Relaxed surfaces of Zn3Pd2Au2Cu9Sb2 (P-3m1)

Miller indices refer to the conventional cell with roughly a = 4.3 Å, c = 15.8 Å. A slab's termination, or an adsorbate's site, needn't be the most stable one. Unless it was free, the lattice is the bulk crystal's, which may come from another functional.

A (0001) slab (4 Au, 18 Cu, 4 Pd, 4 Sb and 6 Zn atoms), relaxed in RPBE with the first 22 atoms held:
36
Lattice="4.3843 0 0 0 7.5939 0 0 0 30.7602" pbc="T T F"
Cu 0 2.531 10.966
Cu 2.192 6.328 10.966
Cu 2.192 1.266 11.7
Cu 0 5.063 11.7
Au 0 0 12.617
Au 2.192 3.797 12.617
Zn 0 2.531 13.584
Zn 2.192 6.328 13.584
Pd 2.192 1.266 14.494
Pd 0 5.063 14.494
Zn 0 0 15.38
Zn 2.192 3.797 15.38
Pd 0 2.531 16.266
Pd 2.192 6.328 16.266
Zn 2.192 1.266 17.176
Zn 0 5.063 17.176
Au 0 0 18.144
Au 2.192 3.797 18.144
Cu 0 2.531 19.061
Cu 2.192 6.328 19.061
Cu 2.192 1.266 19.794
Cu 0 5.063 19.794
Sb 0 6.755 7.392
Cu 0 1.613 8.533
Cu 2.192 5.586 8.478
Cu 2.192 0.401 8.924
Cu 0 4.577 9.165
Sb 2.192 3.01 9.316
Cu 0 7.128 10.04
Cu 2.192 4.263 20.72
Sb 0 0.787 21.444
Cu 2.192 6.814 21.596
Cu 0 3.396 21.837
Cu 2.192 2.184 22.228
Cu 0 5.804 22.282
Sb 2.192 4.636 23.368

A (0001) slab (4 Au, 18 Cu, 4 Pd, 4 Sb and 6 Zn atoms), relaxed in RPBE with the first 19 atoms held:
36
Lattice="4.3843 0 0 0 7.5939 0 0 0 30.7602" pbc="T T F"
Sb 0 6.755 6.142
Cu 2.192 5.586 7.228
Cu 0 1.613 7.283
Cu 2.192 0.401 7.674
Cu 0 4.577 7.915
Sb 2.192 3.01 8.066
Cu 0 7.128 8.79
Cu 0 2.531 9.716
Cu 2.192 6.328 9.716
Cu 2.192 1.266 10.45
Cu 0 5.063 10.45
Au 0 0 11.367
Au 2.192 3.797 11.367
Zn 0 2.531 12.334
Zn 2.192 6.328 12.334
Pd 2.192 1.266 13.244
Pd 0 5.063 13.244
Zn 0 0 14.13
Zn 2.192 3.797 14.13
Pd 2.192 6.317 14.925
Pd 0 2.579 15.06
Zn 2.192 1.223 15.866
Zn 0 5.215 16.012
Au 2.192 3.776 16.799
Au 0 0.286 17.155
Cu 2.192 6.411 17.592
Cu 0 2.918 18.103
Cu 2.192 1.462 18.461
Cu 0 5.522 18.606
Cu 2.192 4.417 19.322
Cu 2.192 6.973 20.11
Sb 0 1.069 20.279
Cu 0 3.74 20.62
Cu 2.192 2.447 20.912
Cu 0 6.152 21.11
Sb 2.192 4.91 22.021

A (0001) slab with S added as an adsorbate (8 Au, 36 Cu, 8 Pd, 1 S, 8 Sb and 12 Zn atoms), relaxed in RPBE with the first 38 atoms held:
73
Lattice="4.3843 7.5939 0 -4.3843 7.5939 0 0 0 30.7602" pbc="T T F"
Sb 0 6.755 6.142
Sb 0 14.349 6.142
Cu -2.192 5.586 7.228
Cu 2.192 5.586 7.228
Cu 0 1.613 7.283
Cu 0 9.207 7.283
Cu -2.192 7.995 7.674
Cu 2.192 7.995 7.674
Cu 0 4.577 7.915
Cu 0 12.171 7.915
Sb -2.192 10.604 8.066
Sb 2.192 10.604 8.066
Cu 0 7.128 8.79
Cu 0 14.721 8.79
Cu 0 2.531 9.716
Cu -2.192 6.328 9.716
Cu 2.192 6.328 9.716
Cu 0 10.125 9.716
Cu 0 5.063 10.45
Cu -2.192 8.86 10.45
Cu 2.192 8.86 10.45
Cu 0 12.656 10.45
Au 0 0 11.367
Au -2.192 3.797 11.367
Au 2.192 3.797 11.367
Au 0 7.594 11.367
Zn 0 2.531 12.334
Zn -2.192 6.328 12.334
Zn 2.192 6.328 12.334
Zn 0 10.125 12.334
Pd 0 5.063 13.244
Pd -2.192 8.86 13.244
Pd 2.192 8.86 13.244
Pd 0 12.656 13.244
Zn 0 0 14.13
Zn -2.192 3.797 14.13
Zn 2.192 3.797 14.13
Zn 0 7.594 14.13
Pd 0.013 2.556 15.021
Pd -2.192 6.279 15.03
Pd 2.192 6.36 14.953
Pd -0.013 10.15 15.021
Zn -2.192 8.741 15.864
Zn 2.192 9.015 15.857
Zn 0.015 5.071 15.991
Zn -0.015 12.665 15.991
Au -2.192 11.185 16.784
Au -0.033 0.075 16.929
Au 0.033 7.669 16.929
Au -2.192 3.933 17.111
Cu 2.192 6.085 17.58
Cu -2.192 6.519 17.829
Cu -0.05 2.683 18.041
Cu 0.05 10.277 18.041
Cu 2.192 8.426 18.299
Cu -2.192 9.028 18.489
Cu 0.019 5.388 18.66
Cu -0.019 12.982 18.66
Cu 2.192 4.124 19.306
Cu -2.192 5.022 19.801
Cu 2.192 10.297 19.751
Cu 2.192 6.556 20.142
Sb -0.148 0.967 20.19
Sb 0.148 8.56 20.19
Cu -2.192 7.376 20.393
Cu 0.002 3.627 20.658
Cu -0.002 11.221 20.658
Cu -2.192 9.872 20.968
Cu -0.161 6.037 21.291
Cu 0.161 13.631 21.291
Sb 2.192 4.705 22.058
Sb -2.192 3.835 22.283
S -2.192 6.41 22.562

A (0001) slab with S added as an adsorbate (8 Au, 36 Cu, 8 Pd, 1 S, 8 Sb and 12 Zn atoms), relaxed in RPBE with the first 38 atoms held:
73
Lattice="4.3843 7.5939 0 -4.3843 7.5939 0 0 0 30.7602" pbc="T T F"
Sb 0 6.755 6.142
Sb 0 14.349 6.142
Cu -2.192 5.586 7.228
Cu 2.192 5.586 7.228
Cu 0 1.613 7.283
Cu 0 9.207 7.283
Cu -2.192 7.995 7.674
Cu 2.192 7.995 7.674
Cu 0 4.577 7.915
Cu 0 12.171 7.915
Sb -2.192 10.604 8.066
Sb 2.192 10.604 8.066
Cu 0 7.128 8.79
Cu 0 14.721 8.79
Cu 0 2.531 9.716
Cu -2.192 6.328 9.716
Cu 2.192 6.328 9.716
Cu 0 10.125 9.716
Cu 0 5.063 10.45
Cu -2.192 8.86 10.45
Cu 2.192 8.86 10.45
Cu 0 12.656 10.45
Au 0 0 11.367
Au -2.192 3.797 11.367
Au 2.192 3.797 11.367
Au 0 7.594 11.367
Zn 0 2.531 12.334
Zn -2.192 6.328 12.334
Zn 2.192 6.328 12.334
Zn 0 10.125 12.334
Pd 0 5.063 13.244
Pd -2.192 8.86 13.244
Pd 2.192 8.86 13.244
Pd 0 12.656 13.244
Zn 0 0 14.13
Zn -2.192 3.797 14.13
Zn 2.192 3.797 14.13
Zn 0 7.594 14.13
Pd 0.011 2.537 15.041
Pd -2.241 6.334 15.026
Pd 2.162 6.335 15.046
Pd 0.027 10.149 15.006
Zn -0.107 5.079 15.909
Zn -2.06 8.858 15.946
Zn 2.255 8.868 15.904
Zn -0.066 12.689 15.965
Au 2.046 3.811 16.796
Au -4.241 7.693 16.9
Au 2.097 11.375 16.896
Au 0.17 7.558 16.952
Cu -2.019 6.313 17.828
Cu 2.469 6.288 17.842
Cu -0.208 10.131 17.773
Cu -0.104 2.598 18.032
Cu 0.277 5.066 18.549
Cu 1.994 9.052 18.531
Cu -2.4 8.871 18.646
Cu 0.27 12.597 18.621
Cu -1.851 11.402 19.37
Cu -1.817 4.067 19.491
Sb 4.013 7.695 19.819
Sb -0.14 7.813 19.862
Cu 0.412 10.481 20.209
Cu 1.864 6.07 20.304
Cu -2.56 6.41 20.385
Cu 0.407 3.156 20.506
Cu 2.612 9.607 20.998
Cu -1.784 9.408 21.059
Cu -0.383 5.466 21.236
Cu -0.429 12.688 21.175
Sb 1.835 11.885 22.182
S 1.17 2.466 22.59
Sb 1.766 4.931 22.709

A (0001) slab (8 Au, 36 Cu, 8 Pd, 8 Sb and 12 Zn atoms), relaxed in RPBE with the first 38 atoms held:
72
Lattice="4.3843 7.5939 0 -4.3843 7.5939 0 0 0 30.7602" pbc="T T F"
Sb 0 6.755 6.142
Sb 0 14.349 6.142
Cu -2.192 5.586 7.228
Cu 2.192 5.586 7.228
Cu 0 1.613 7.283
Cu 0 9.207 7.283
Cu -2.192 7.995 7.674
Cu 2.192 7.995 7.674
Cu 0 4.577 7.915
Cu 0 12.171 7.915
Sb -2.192 10.604 8.066
Sb 2.192 10.604 8.066
Cu 0 7.128 8.79
Cu 0 14.721 8.79
Cu 0 2.531 9.716
Cu -2.192 6.328 9.716
Cu 2.192 6.328 9.716
Cu 0 10.125 9.716
Cu 0 5.063 10.45
Cu -2.192 8.86 10.45
Cu 2.192 8.86 10.45
Cu 0 12.656 10.45
Au 0 0 11.367
Au -2.192 3.797 11.367
Au 2.192 3.797 11.367
Au 0 7.594 11.367
Zn 0 2.531 12.334
Zn -2.192 6.328 12.334
Zn 2.192 6.328 12.334
Zn 0 10.125 12.334
Pd 0 5.063 13.244
Pd -2.192 8.86 13.244
Pd 2.192 8.86 13.244
Pd 0 12.656 13.244
Zn 0 0 14.13
Zn -2.192 3.797 14.13
Zn 2.192 3.797 14.13
Zn 0 7.594 14.13
Pd -2.192 6.302 14.907
Pd 2.193 6.302 14.907
Pd 0 2.584 15.065
Pd -0.001 10.178 15.065
Zn -2.193 8.818 15.877
Zn 2.192 8.819 15.877
Zn 0 5.302 16.065
Zn 0 12.897 16.066
Au -2.193 3.834 16.774
Au 2.192 3.834 16.774
Au -0.001 0.448 17.276
Au -0.001 8.042 17.275
Cu -2.194 6.511 17.562
Cu 2.19 6.511 17.562
Cu 0 3.106 18.152
Cu 0 10.699 18.153
Cu -2.193 9.232 18.504
Cu 2.191 9.232 18.503
Cu -0.002 5.714 18.677
Cu -0.002 13.306 18.677
Cu -2.194 4.529 19.3
Cu 2.19 4.53 19.3
Cu -2.194 7.09 20.063
Cu 2.19 7.091 20.064
Sb -0.002 1.245 20.339
Sb -0.003 8.839 20.341
Cu -0.002 3.928 20.646
Cu -0.002 11.522 20.646
Cu -2.196 10.218 20.945
Cu 2.19 10.218 20.945
Cu -0.002 6.342 21.166
Cu -0.001 13.936 21.165
Sb -2.194 5.088 22.029
Sb 2.191 5.089 22.029
